Relaxed structures: CaMgIn

In CaMgIn, one Mg atom in 10 was replaced by Zn, Ag or Cd. All runs used one cell of 30 atoms, in which the atoms and the lattice relaxed.

CaMgIn (I4/mmm), relaxed in r2SCAN:
{"group": "I4/mmm", "cell": {"a": 4.631, "c": 15.84}, "sites": [["Ca", "4e", 0, 0, 0.1693], ["In", "4e", 0, 0, 0.3807], ["Mg", "4c", 0, 0.5, 0]]}

CaMgIn (I4/mmm), relaxed in PBEsol:
{"group": "I4/mmm", "cell": {"a": 4.507, "c": 16.191}, "sites": [["Ca", "4e", 0, 0, 0.1723], ["In", "4e", 0, 0, 0.3774], ["Mg", "4c", 0, 0.5, 0]]}

CaMgIn (I4/mmm), relaxed in r2SCAN+SOC:
{"group": "I4/mmm", "cell": {"a": 4.627, "c": 15.842}, "sites": [["Ca", "4e", 0, 0, 0.1694], ["In", "4e", 0, 0, 0.3806], ["Mg", "4c", 0, 0.5, 0]]}

CaMgIn (I4/mmm), relaxed in HSE06:
{"group": "I4/mmm", "cell": {"a": 4.662, "c": 15.876}, "sites": [["Ca", "4e", 0, 0, 0.1698], ["In", "4e", 0, 0, 0.382], ["Mg", "4c", 0, 0.5, 0]]}

Zn substituting for Mg in CaMgIn (I4/mmm), 1 in 10, relaxed in r2SCAN:
{"group": "C2/m", "cell": {"a": 13.816, "b": 16.357, "c": 9.848, "beta": 131.76}, "sites": [["Ca", "4h", 0, 0.1685, 0.5], ["Ca", "8j", 0.104, 0.328, 0.9034], ["Ca", "8j", 0.201, 0.1731, 0.3006], ["In", "4h", 0, 0.3731, 0.5], ["In", "8j", 0.0954, 0.1187, 0.9031], ["In", "8j", 0.198, 0.3774, 0.3007], ["Mg", "2b", 0, 0.5, 0], ["Mg", "4i", 0.091, 0.5, 0.392], ["Mg", "4i", 0.105, 0, 0.3925], ["Mg", "4i", 0.1998, 0, 0.7988], ["Mg", "4i", 0.2053, 0.5, 0.7965], ["Zn", "2a", 0, 0, 0]]}

Zn substituting for Mg in CaMgIn (I4/mmm), 1 in 10, relaxed in PBEsol:
{"group": "C2/m", "cell": {"a": 13.577, "b": 16.312, "c": 9.691, "beta": 131.25}, "sites": [["Ca", "4h", 0, 0.1695, 0.5], ["Ca", "8j", 0.1049, 0.3267, 0.9043], ["Ca", "8j", 0.2016, 0.1751, 0.3014], ["In", "4h", 0, 0.3718, 0.5], ["In", "8j", 0.0944, 0.1204, 0.9032], ["In", "8j", 0.1976, 0.3769, 0.301], ["Mg", "2b", 0, 0.5, 0], ["Mg", "4i", 0.0889, 0.5, 0.3903], ["Mg", "4i", 0.1061, 0, 0.3906], ["Mg", "4i", 0.1981, 0, 0.7976], ["Mg", "4i", 0.2079, 0.5, 0.797], ["Zn", "2a", 0, 0, 0]]}

Zn substituting for Mg in CaMgIn (I4/mmm), 1 in 10, relaxed in HSE06:
{"group": "C2/m", "cell": {"a": 13.897, "b": 16.449, "c": 9.903, "beta": 131.7}, "sites": [["Ca", "4h", 0, 0.1694, 0.5], ["Ca", "8j", 0.1038, 0.3274, 0.903], ["Ca", "8j", 0.201, 0.1735, 0.3006], ["In", "4h", 0, 0.3742, 0.5], ["In", "8j", 0.0956, 0.1182, 0.9027], ["In", "8j", 0.1979, 0.3782, 0.3004], ["Mg", "2b", 0, 0.5, 0], ["Mg", "4i", 0.0919, 0.5, 0.3929], ["Mg", "4i", 0.1047, 0, 0.3939], ["Mg", "4i", 0.2, 0, 0.7993], ["Mg", "4i", 0.204, 0.5, 0.7961], ["Zn", "2a", 0, 0, 0]]}

Ag substituting for Mg in CaMgIn (I4/mmm), 1 in 10, relaxed in r2SCAN:
{"group": "C2/m", "cell": {"a": 13.82, "b": 16.39, "c": 9.853, "beta": 131.72}, "sites": [["Ag", "2a", 0, 0, 0], ["Ca", "4h", 0, 0.1688, 0.5], ["Ca", "8j", 0.1037, 0.3282, 0.9033], ["Ca", "8j", 0.2014, 0.1738, 0.3012], ["In", "4h", 0, 0.3736, 0.5], ["In", "8j", 0.0958, 0.1207, 0.9025], ["In", "8j", 0.1985, 0.3785, 0.3014], ["Mg", "2b", 0, 0.5, 0], ["Mg", "4i", 0.0901, 0.5, 0.3915], ["Mg", "4i", 0.1046, 0, 0.3893], ["Mg", "4i", 0.1986, 0, 0.7992], ["Mg", "4i", 0.2078, 0.5, 0.798]]}

Ag substituting for Mg in CaMgIn (I4/mmm), 1 in 10, relaxed in PBEsol:
{"group": "C2/m", "cell": {"a": 13.55, "b": 16.362, "c": 9.679, "beta": 131.09}, "sites": [["Ag", "2a", 0, 0, 0], ["Ca", "4h", 0, 0.1698, 0.5], ["Ca", "8j", 0.1047, 0.3269, 0.9044], ["Ca", "8j", 0.2019, 0.176, 0.3018], ["In", "4h", 0, 0.3719, 0.5], ["In", "8j", 0.0948, 0.1224, 0.9028], ["In", "8j", 0.1981, 0.3779, 0.3019], ["Mg", "2b", 0, 0.5, 0], ["Mg", "4i", 0.087, 0.5, 0.3891], ["Mg", "4i", 0.1062, 0, 0.3868], ["Mg", "4i", 0.197, 0, 0.7977], ["Mg", "4i", 0.211, 0.5, 0.7985]]}

Ag substituting for Mg in CaMgIn (I4/mmm), 1 in 10, relaxed in HSE06:
{"group": "C2/m", "cell": {"a": 13.886, "b": 16.493, "c": 9.901, "beta": 131.65}, "sites": [["Ag", "2d", 0, 0.5, 0.5], ["Ca", "4g", 0, 0.3303, 0], ["Ca", "8j", 0.1038, 0.1725, 0.4033], ["Ca", "8j", 0.2015, 0.3256, 0.8013], ["In", "4g", 0, 0.1254, 0], ["In", "8j", 0.0959, 0.38, 0.4024], ["In", "8j", 0.1984, 0.1206, 0.8013], ["Mg", "2c", 0, 0, 0.5], ["Mg", "4i", 0.0904, 0, 0.8918], ["Mg", "4i", 0.1043, 0.5, 0.8902], ["Mg", "4i", 0.1989, 0.5, 0.2999], ["Mg", "4i", 0.207, 0, 0.2977]]}

Cd substituting for Mg in CaMgIn (I4/mmm), 1 in 10, relaxed in r2SCAN:
{"group": "C2/m", "cell": {"a": 14.606, "b": 15.831, "c": 10.33, "beta": 134.94}, "sites": [["Ca", "4g", 0, 0.3305, 0], ["Ca", "8j", 0.1001, 0.1688, 0.4002], ["Ca", "8j", 0.1988, 0.3312, 0.798], ["Cd", "2d", 0, 0.5, 0.5], ["In", "4g", 0, 0.1188, 0], ["In", "8j", 0.1, 0.3796, 0.3999], ["In", "8j", 0.2008, 0.119, 0.8012], ["Mg", "2c", 0, 0, 0.5], ["Mg", "4i", 0.099, 0, 0.8982], ["Mg", "4i", 0.0994, 0.5, 0.8965], ["Mg", "4i", 0.199, 0.5, 0.2995], ["Mg", "4i", 0.2022, 0, 0.3018]]}

Cd substituting for Mg in CaMgIn (I4/mmm), 1 in 10, relaxed in PBEsol:
{"group": "C2/m", "cell": {"a": 14.102, "b": 16.09, "c": 9.999, "beta": 133.84}, "sites": [["Ca", "4g", 0, 0.3282, 0], ["Ca", "8j", 0.0992, 0.1716, 0.3998], ["Ca", "8j", 0.1999, 0.3287, 0.8001], ["Cd", "2c", 0, 0, 0.5], ["In", "4g", 0, 0.1223, 0], ["In", "8j", 0.1006, 0.3782, 0.3998], ["In", "8j", 0.1999, 0.1233, 0.7996], ["Mg", "2d", 0, 0.5, 0.5], ["Mg", "4i", 0.0962, 0, 0.8921], ["Mg", "4i", 0.1005, 0.5, 0.9017], ["Mg", "4i", 0.2008, 0, 0.2974], ["Mg", "4i", 0.2064, 0.5, 0.3068]]}

Cd substituting for Mg in CaMgIn (I4/mmm), 1 in 10, relaxed in r2SCAN+SOC:
{"group": "C2/m", "cell": {"a": 14.593, "b": 15.838, "c": 10.321, "beta": 134.95}, "sites": [["Ca", "4g", 0, 0.3304, 0], ["Ca", "8j", 0.1001, 0.1689, 0.4002], ["Ca", "8j", 0.1989, 0.3312, 0.798], ["Cd", "2d", 0, 0.5, 0.5], ["In", "4g", 0, 0.1188, 0], ["In", "8j", 0.0999, 0.3795, 0.3999], ["In", "8j", 0.2009, 0.1192, 0.8012], ["Mg", "2c", 0, 0, 0.5], ["Mg", "4i", 0.0987, 0, 0.8977], ["Mg", "4i", 0.0994, 0.5, 0.8966], ["Mg", "4i", 0.1994, 0.5, 0.3002], ["Mg", "4i", 0.2024, 0, 0.3016]]}

Cd substituting for Mg in CaMgIn (I4/mmm), 1 in 10, relaxed in HSE06:
{"group": "C2/m", "cell": {"a": 14.708, "b": 15.884, "c": 10.402, "beta": 134.96}, "sites": [["Ca", "4h", 0, 0.17, 0.5], ["Ca", "8j", 0.1, 0.3309, 0.9001], ["Ca", "8j", 0.199, 0.1693, 0.2983], ["Cd", "2a", 0, 0, 0], ["In", "4h", 0, 0.3826, 0.5], ["In", "8j", 0.1, 0.1195, 0.8999], ["In", "8j", 0.2009, 0.3822, 0.3011], ["Mg", "2b", 0, 0.5, 0], ["Mg", "4i", 0.0991, 0, 0.3968], ["Mg", "4i", 0.0993, 0.5, 0.3985], ["Mg", "4i", 0.1993, 0, 0.8003], ["Mg", "4i", 0.2021, 0.5, 0.8018]]}
